Relaxed surfaces of S3Cu2Y2 (R-3m)

Miller indices refer to the conventional cell with roughly a = 4.0 Å, c = 28.8 Å. A slab's termination, or an adsorbate's site, needn't be the most stable one. Unless it was free, the lattice is the bulk crystal's, which may come from another functional.

A (0001) slab (4 Cu, 6 S and 4 Y atoms), relaxed in r2SCAN:
14
Lattice="3.8747 0 0 -1.9374 3.3556 0 0 0 32.8961" pbc="T T F"
Cu 0 0 8.05
S 1.937 1.119 8.173
Y 0 2.237 10.079
S 0 0 11.609
Y 1.937 1.119 13.114
S 0 2.237 14.9
Cu 0 0 15.553
Cu 0 2.237 17.344
S 0 0 17.996
Y 1.937 1.119 19.782
S 0 2.237 21.287
Y 0 0 22.817
S 1.937 1.119 24.723
Cu 0 2.237 24.846
